Relaxed point defects in NaAlTe2 (I-42d)

Each is one defect in a periodic cell, named by the atoms that it adds and removes. Nearby atoms may have rearranged, and its site needn't be the most stable one. Unless it was free, the lattice is the bulk crystal's, which may come from another functional.

One Na vacancy (Al12Na11Te24, charge -1), relaxed in r2SCAN+rVV10:
47
Lattice="3.5845 -10.7535 -5.1309 10.7535 -3.5845 5.1309 -3.5845 -10.7535 5.1309" pbc="T T T"
Na 3.691 -14.139 -3.117
Te 1.989 -16.456 -1.379
Te 1.841 -9.282 -1.359
Te 5.349 -12.186 -1.296
Al 3.662 -17.98 -0.016
Na 0.094 -14.355 -0.013
Na 7.108 -14.352 0.041
Al 3.587 -10.716 -0.037
Al 3.542 -3.675 -0.022
Te 2.242 -19.969 0.941
Te 12.122 -15.961 1.079
Te 9.344 -12.486 1.227
Te 5.096 -8.957 1.19
Te 2.128 -12.411 1.336
Te 2.193 -5.518 1.253
Te 4.967 -16.174 1.383
Na -0.08 -18.176 1.877
Al 3.592 -21.627 2.468
Al 3.494 -14.311 2.527
Al 10.766 -14.271 2.533
Al 3.638 -7.257 2.528
Na 7.226 -17.893 2.605
Na 7.15 -10.768 2.616
Al 10.699 -7.063 2.659
Na -0.242 -10.695 2.991
Na 7.441 -3.668 3.304
Te 1.59 -15.779 3.569
Te 5.378 -20.13 3.706
Te 5.318 -12.937 3.841
Te 8.992 -15.685 3.862
Te 1.919 -8.643 3.895
Te 8.906 -8.54 3.878
Te 5.3 -5.803 3.896
Te 9.194 -22.806 4.162
Te -1.99 -12.919 4.204
Na 3.572 -17.81 4.879
Na 10.745 -10.756 5.015
Al 7.191 -21.408 5.106
Al 7.14 -14.318 5.141
Al 7.122 -7.146 5.19
Na 3.539 -10.867 5.389
Te 8.509 -19.574 6.443
Te 5.696 -16.08 6.425
Te 8.579 -12.516 6.378
Te 5.781 -8.983 6.488
Te 1.46 -12.827 6.581
Al 7.263 -10.717 7.767
